Relaxed structures: Cmmm BiTi8O7(010) on Im-3m Mo(111)

3 cells of BiTi8O7(010) on 4 of Mo(111), with [100] along [1-21]; the film is strained by −1.1% and −1.4% in the plane and +0.9% along its normal. The learned potential PET-MAD placed the film on the substrate, for up to three pairs of terminations. DFT then relaxed up to 6 Å on each side of the interface, with the rest of the substrate held and the rest of the film rigid, and the same atoms of each slab alone.

The interface (6 Bi, 52 Mo, 42 O and 48 Ti atoms), relaxed in r2SCAN+rVV10:
148
Lattice="0 7.713 0 -8.9062 0 0 0 0 40.96" pbc="T T F"
Mo -6.674 3.851 6.788
Mo -2.221 3.851 6.788
Mo -8.901 7.707 6.788
Mo -4.448 7.707 6.788
Mo -6.676 1.283 7.507
Mo -2.222 1.283 7.507
Mo -8.902 5.139 7.507
Mo -4.449 5.139 7.507
Mo -8.903 2.567 8.232
Mo -4.45 2.567 8.232
Mo -6.676 6.424 8.232
Mo -2.223 6.424 8.232
Mo -6.677 3.853 9.226
Mo -2.224 3.853 9.226
Mo -8.903 7.71 9.226
Mo -4.45 7.71 9.226
Mo -6.678 1.284 10.122
Mo -2.224 1.284 10.122
Mo -8.904 5.141 10.122
Mo -4.451 5.141 10.122
Mo -8.905 2.57 11.014
Mo -4.452 2.57 11.014
Mo -6.678 6.426 11.014
Mo -2.225 6.426 11.014
Mo -4.453 0 11.969
Mo 0 0 11.969
Mo -6.68 3.857 11.969
Mo -2.227 3.857 11.969
Mo -4.453 5.128 12.849
Mo -6.681 1.265 12.857
Mo -2.22 1.263 12.853
Mo -8.905 5.125 12.864
Mo -4.449 2.555 13.729
Mo -8.904 2.558 13.772
Mo -6.688 6.407 13.78
Mo -2.212 6.407 13.787
Mo -6.689 3.843 14.629
Mo -2.219 3.841 14.628
Mo -4.446 7.685 14.617
Mo -8.901 7.7 14.656
Mo -4.455 5.093 15.549
Mo -6.691 1.259 15.551
Mo -2.191 1.259 15.557
Mo 0.001 5.067 15.634
Mo -4.46 2.523 16.378
Mo -0.001 2.555 16.525
Mo -6.68 6.403 16.474
Mo -2.2 6.402 16.478
Mo -4.412 0.036 17.136
Mo -8.873 7.672 17.202
Mo -6.595 3.786 17.3
Mo -2.348 3.81 17.29
Ti -4.492 5.099 18.37
Ti -4.527 2.52 19.319
Ti -1.47 2.488 19.333
Ti -7.58 2.503 19.356
O -6.008 3.902 19.39
O -3.027 3.879 19.372
Ti -7.544 5.198 19.367
Ti -1.506 5.203 19.396
Bi -6.084 7.695 19.402
Bi -3.06 7.684 19.589
O -0.075 3.901 19.735
Bi -0.123 0.001 19.888
O -7.469 2.509 21.518
O -4.538 2.511 21.476
O -1.594 2.507 21.52
O -7.46 5.248 21.518
O -1.611 5.242 21.53
O -4.537 5.258 21.595
Ti -6.013 1.469 22.368
Ti -3.059 1.466 22.368
Ti -0.081 1.471 22.395
Ti -6.004 6.285 22.372
Ti -3.072 6.289 22.383
Ti -0.081 6.283 22.399
O -7.477 0.025 22.512
O -4.547 0.029 22.504
O -1.587 0.024 22.521
Ti -7.505 3.876 22.928
Ti -4.535 3.878 22.917
Ti -1.567 3.872 22.93
Ti -7.505 0.021 24.479
Ti -4.536 0.021 24.479
Ti -1.567 0.021 24.479
O -7.505 3.878 24.939
O -4.536 3.878 24.939
O -1.567 3.878 24.939
Ti -6.02 2.449 25.047
Ti -3.052 2.449 25.047
Ti -0.083 2.449 25.047
Ti -6.02 5.307 25.047
Ti -3.051 5.307 25.047
Ti -0.083 5.307 25.047
O -7.505 1.371 25.926
O -4.536 1.371 25.926
O -1.567 1.371 25.926
O -7.505 6.385 25.926
O -4.536 6.385 25.926
O -1.567 6.385 25.926
O -6.021 0.022 27.94
O -3.052 0.022 27.94
O -0.083 0.022 27.94
Ti -7.505 1.395 27.94
Ti -4.536 1.395 27.94
Ti -1.568 1.395 27.94
Bi -6.02 3.878 27.94
Bi -3.052 3.878 27.94
Bi -0.083 3.878 27.94
Ti -7.505 6.361 27.94
Ti -4.537 6.361 27.94
Ti -1.568 6.361 27.94
O -7.501 1.411 29.948
O -4.532 1.411 29.948
O -1.564 1.411 29.948
O -7.5 6.353 29.946
O -4.532 6.353 29.946
O -1.563 6.353 29.946
Ti -6.017 2.461 30.864
Ti -3.048 2.461 30.864
Ti -0.079 2.461 30.864
Ti -6.016 5.304 30.864
Ti -3.047 5.304 30.864
Ti -0.078 5.304 30.864
O -7.502 3.883 30.981
O -4.533 3.883 30.981
O -1.565 3.883 30.981
Ti -7.504 0.025 31.341
Ti -4.535 0.025 31.341
Ti -1.566 0.025 31.341
Ti -7.502 3.883 33.015
Ti -4.534 3.883 33.015
Ti -1.565 3.883 33.015
O -7.502 0.026 33.335
O -4.534 0.026 33.335
O -1.565 0.026 33.335
Ti -6.017 1.494 33.432
Ti -3.049 1.494 33.432
Ti -0.08 1.494 33.432
Ti -6.016 6.27 33.434
Ti -3.048 6.27 33.434
Ti -0.079 6.27 33.434
O -7.503 2.421 34.261
O -4.534 2.421 34.261
O -1.565 2.421 34.261
O -7.501 5.341 34.262
O -4.532 5.341 34.262
O -1.564 5.341 34.262

The strained slab of Cmmm BiTi8O7(010) alone (6 Bi, 42 O and 48 Ti atoms), relaxed in r2SCAN+rVV10:
96
Lattice="0 7.713 0 -8.9062 0 0 0 0 28.8" pbc="T T F"
Bi -3.022 0.033 6.56
O -3.022 3.892 7.238
Bi -5.951 0.035 7.313
Bi -0.093 0.035 7.314
O -5.998 3.892 7.296
O -0.046 3.891 7.297
Ti -7.475 2.523 7.569
Ti -4.503 2.521 7.566
Ti -1.541 2.52 7.565
Ti -7.476 5.261 7.569
Ti -4.504 5.262 7.565
Ti -1.541 5.262 7.566
O -7.475 2.572 9.493
O -4.494 2.567 9.483
O -1.549 2.567 9.483
O -7.475 5.216 9.493
O -4.494 5.221 9.483
O -1.55 5.221 9.483
Ti -5.986 1.451 10.325
Ti -0.058 1.451 10.325
Ti -5.986 6.337 10.325
Ti -0.058 6.337 10.325
O -7.475 0.037 10.415
O -4.473 0.037 10.403
O -1.571 0.037 10.403
Ti -3.022 1.477 10.356
Ti -3.022 6.311 10.357
Ti -7.475 3.894 10.935
Ti -4.509 3.894 10.934
Ti -1.535 3.894 10.934
Ti -7.475 0.037 12.45
Ti -4.506 0.037 12.45
Ti -1.538 0.037 12.45
O -7.475 3.894 12.91
O -4.506 3.894 12.91
O -1.538 3.894 12.91
Ti -5.991 2.465 13.018
Ti -3.022 2.465 13.018
Ti -0.053 2.465 13.018
Ti -5.991 5.323 13.017
Ti -3.022 5.323 13.017
Ti -0.053 5.323 13.017
O -7.475 1.387 13.896
O -4.506 1.387 13.896
O -1.538 1.387 13.896
O -7.475 6.401 13.896
O -4.506 6.401 13.896
O -1.538 6.401 13.896
O -5.991 0.038 15.911
O -3.022 0.038 15.911
O -0.053 0.038 15.911
Ti -7.476 1.412 15.911
Ti -4.507 1.412 15.911
Ti -1.538 1.412 15.911
Bi -5.991 3.894 15.911
Bi -3.022 3.894 15.911
Bi -0.053 3.894 15.911
Ti -7.476 6.378 15.911
Ti -4.507 6.378 15.911
Ti -1.538 6.378 15.911
O -7.471 1.427 17.918
O -4.503 1.427 17.918
O -1.534 1.427 17.918
O -7.471 6.369 17.917
O -4.502 6.369 17.917
O -1.533 6.369 17.917
Ti -5.987 2.477 18.835
Ti -3.018 2.477 18.835
Ti -0.049 2.477 18.835
Ti -5.986 5.32 18.835
Ti -3.017 5.32 18.835
Ti -0.049 5.32 18.835
O -7.472 3.899 18.951
O -4.504 3.899 18.951
O -1.535 3.899 18.951
Ti -7.474 0.041 19.312
Ti -4.505 0.041 19.312
Ti -1.537 0.041 19.312
Ti -7.473 3.9 20.986
Ti -4.504 3.9 20.986
Ti -1.535 3.9 20.986
O -7.473 0.042 21.306
O -4.504 0.042 21.306
O -1.535 0.042 21.306
Ti -5.988 1.51 21.403
Ti -3.019 1.51 21.403
Ti -0.05 1.51 21.403
Ti -5.987 6.287 21.404
Ti -3.018 6.287 21.404
Ti -0.049 6.287 21.404
O -7.473 2.437 22.232
O -4.504 2.437 22.232
O -1.536 2.437 22.232
O -7.472 5.357 22.233
O -4.503 5.357 22.233
O -1.534 5.357 22.233

The interface (6 Bi, 52 Mo, 42 O and 48 Ti atoms), relaxed in r2SCAN+rVV10:
148
Lattice="0 7.713 0 -8.9062 0 0 0 0 40.32" pbc="T T F"
Mo -6.674 3.851 6.591
Mo -2.221 3.851 6.591
Mo -8.901 7.707 6.591
Mo -4.448 7.707 6.591
Mo -6.676 1.283 7.31
Mo -2.222 1.283 7.31
Mo -8.902 5.139 7.31
Mo -4.449 5.139 7.31
Mo -8.903 2.567 8.035
Mo -4.45 2.567 8.035
Mo -6.676 6.424 8.035
Mo -2.223 6.424 8.035
Mo -6.677 3.853 9.029
Mo -2.224 3.853 9.029
Mo -8.903 7.71 9.029
Mo -4.45 7.71 9.029
Mo -6.678 1.284 9.925
Mo -2.224 1.284 9.925
Mo -8.904 5.141 9.925
Mo -4.451 5.141 9.925
Mo -8.905 2.57 10.817
Mo -4.452 2.57 10.817
Mo -6.678 6.426 10.817
Mo -2.225 6.426 10.817
Mo -4.453 0 11.772
Mo 0 0 11.772
Mo -6.68 3.857 11.772
Mo -2.227 3.857 11.772
Mo -6.679 1.278 12.662
Mo -2.228 1.278 12.662
Mo -4.453 5.129 12.68
Mo -0.001 5.129 12.67
Mo -0.001 2.557 13.549
Mo -4.454 2.582 13.569
Mo -6.676 6.41 13.572
Mo -2.231 6.41 13.571
Mo -4.454 0.002 14.437
Mo -6.669 3.859 14.498
Mo -2.24 3.861 14.5
Mo -0.002 7.679 14.464
Mo -6.652 1.278 15.327
Mo -2.257 1.28 15.328
Mo -4.455 5.123 15.428
Mo -0.003 5.14 15.38
Mo -0.002 2.484 16.142
Mo -4.456 2.602 16.347
Mo -6.692 6.424 16.267
Mo -2.217 6.423 16.27
Mo -4.457 0.062 16.934
Mo -0.004 0.016 17.03
Mo -6.837 3.734 17.045
Mo -2.073 3.729 17.054
O -7.364 6.91 18.429
O -1.576 6.913 18.427
O -4.473 1.808 18.509
O -7.372 2.011 18.501
O -1.579 2.012 18.508
O -4.476 6.877 18.706
Ti -0.02 2.957 19.322
O -7.449 4.399 19.346
O -1.5 4.399 19.342
Ti -0.02 5.856 19.277
Ti -5.963 5.792 19.383
Ti -2.984 5.793 19.378
Ti -5.905 2.938 19.458
Ti -3.045 2.937 19.459
O -4.474 4.394 19.518
Ti -7.473 0.566 19.878
Ti -1.474 0.567 19.878
Ti -4.474 0.536 20.038
Ti -7.466 4.406 21.424
Ti -1.483 4.406 21.422
Ti -4.475 4.413 21.511
O -7.455 0.543 21.896
O -1.495 0.543 21.896
O -4.475 0.55 22.001
Ti -5.973 1.971 22.047
Ti -2.976 1.972 22.048
Ti -0.022 1.978 22.008
Ti -5.976 6.835 22.037
Ti -2.973 6.835 22.037
Ti -0.022 6.83 21.993
O -7.449 3.075 22.887
O -4.475 3.06 22.921
O -1.501 3.075 22.887
O -7.454 5.743 22.883
O -1.496 5.742 22.882
O -4.475 5.764 22.918
Bi -5.96 0.553 24.911
Bi -2.991 0.553 24.911
Bi -0.022 0.553 24.911
Ti -7.445 3.037 24.911
Ti -4.476 3.037 24.911
Ti -1.507 3.037 24.911
O -5.96 4.41 24.911
O -2.991 4.41 24.911
O -0.022 4.41 24.911
Ti -7.444 5.784 24.911
Ti -4.476 5.784 24.911
Ti -1.507 5.784 24.911
O -7.444 3.06 26.926
O -4.475 3.06 26.926
O -1.506 3.06 26.926
O -7.444 5.759 26.925
O -4.475 5.759 26.925
O -1.507 5.759 26.925
Ti -5.96 1.982 27.805
Ti -2.991 1.982 27.805
Ti -0.022 1.982 27.805
Ti -5.96 6.837 27.804
Ti -2.991 6.837 27.804
Ti -0.022 6.837 27.804
O -7.444 0.553 27.912
O -4.475 0.553 27.912
O -1.506 0.553 27.912
Ti -7.444 4.41 28.372
Ti -4.475 4.41 28.372
Ti -1.506 4.41 28.372
Ti -7.445 0.55 29.898
Ti -4.476 0.55 29.898
Ti -1.507 0.55 29.898
O -7.446 4.408 30.378
O -4.477 4.408 30.378
O -1.509 4.408 30.378
Ti -5.96 2.989 30.451
Ti -2.991 2.989 30.451
Ti -0.023 2.989 30.451
Ti -5.96 5.825 30.454
Ti -2.992 5.825 30.454
Ti -0.023 5.825 30.454
O -7.446 1.909 31.342
O -4.477 1.909 31.342
O -1.508 1.909 31.342
O -7.443 6.905 31.345
O -4.474 6.905 31.345
O -1.506 6.905 31.345
Ti -7.449 1.904 33.234
Ti -4.481 1.904 33.234
Ti -1.512 1.904 33.234
Ti -7.446 6.888 33.239
Ti -4.477 6.888 33.239
Ti -1.508 6.888 33.239
O -5.963 0.542 33.533
O -2.995 0.542 33.533
O -0.026 0.542 33.533
Bi -5.958 4.397 33.77
Bi -2.99 4.397 33.77
Bi -0.021 4.397 33.77

The strained slab of Cmmm BiTi8O7(010) alone (6 Bi, 42 O and 48 Ti atoms), relaxed in r2SCAN+rVV10:
96
Lattice="0 7.713 0 -8.9062 0 0 0 0 28.8" pbc="T T F"
O -7.462 1.982 6.838
O -4.493 1.982 6.838
O -1.524 1.982 6.838
O -7.462 6.88 6.839
O -4.493 6.88 6.839
O -1.524 6.88 6.839
Ti -5.978 2.966 7.621
Ti -3.009 2.966 7.621
Ti -0.04 2.966 7.621
O -7.462 4.431 7.603
O -4.493 4.431 7.603
O -1.525 4.431 7.603
Ti -5.978 5.895 7.621
Ti -3.009 5.895 7.621
Ti -0.04 5.895 7.621
Ti -7.462 0.575 8.127
Ti -4.493 0.575 8.127
Ti -1.524 0.575 8.127
Ti -7.461 4.431 9.66
Ti -4.493 4.431 9.66
Ti -1.524 4.431 9.66
O -7.461 0.574 10.133
O -4.492 0.574 10.133
O -1.524 0.574 10.133
Ti -5.977 1.999 10.257
Ti -3.008 1.999 10.257
Ti -0.039 1.999 10.257
Ti -5.977 6.862 10.257
Ti -3.008 6.862 10.257
Ti -0.039 6.862 10.257
O -7.461 3.09 11.118
O -4.492 3.09 11.118
O -1.524 3.09 11.118
O -7.461 5.771 11.118
O -4.492 5.771 11.118
O -1.524 5.771 11.118
Bi -5.973 0.573 13.132
Bi -3.004 0.573 13.132
Bi -0.035 0.573 13.132
Ti -7.458 3.056 13.132
Ti -4.489 3.056 13.132
Ti -1.52 3.056 13.132
O -5.973 4.43 13.132
O -3.004 4.43 13.132
O -0.036 4.43 13.132
Ti -7.458 5.803 13.132
Ti -4.489 5.803 13.132
Ti -1.52 5.803 13.132
O -7.457 3.079 15.146
O -4.488 3.079 15.146
O -1.519 3.079 15.146
O -7.457 5.779 15.146
O -4.488 5.779 15.146
O -1.52 5.779 15.146
Ti -5.973 2.002 16.025
Ti -3.004 2.002 16.025
Ti -0.035 2.002 16.025
Ti -5.973 6.856 16.025
Ti -3.004 6.856 16.025
Ti -0.035 6.856 16.025
O -7.457 0.572 16.132
O -4.488 0.572 16.132
O -1.52 0.572 16.132
Ti -7.457 4.429 16.593
Ti -4.488 4.429 16.593
Ti -1.52 4.429 16.593
Ti -7.458 0.569 18.118
Ti -4.489 0.569 18.118
Ti -1.52 0.569 18.118
O -7.459 4.427 18.599
O -4.49 4.427 18.599
O -1.522 4.427 18.599
Ti -5.973 3.008 18.672
Ti -3.005 3.008 18.672
Ti -0.036 3.008 18.672
Ti -5.973 5.845 18.675
Ti -3.005 5.845 18.675
Ti -0.036 5.845 18.675
O -7.459 1.929 19.563
O -4.49 1.929 19.563
O -1.521 1.929 19.563
O -7.456 6.925 19.566
O -4.487 6.925 19.566
O -1.519 6.925 19.566
Ti -7.462 1.924 21.455
Ti -4.494 1.924 21.455
Ti -1.525 1.924 21.455
Ti -7.459 6.908 21.459
Ti -4.49 6.908 21.459
Ti -1.521 6.908 21.459
O -5.976 0.561 21.753
O -3.008 0.561 21.753
O -0.039 0.561 21.753
Bi -5.971 4.417 21.99
Bi -3.003 4.417 21.99
Bi -0.034 4.417 21.99
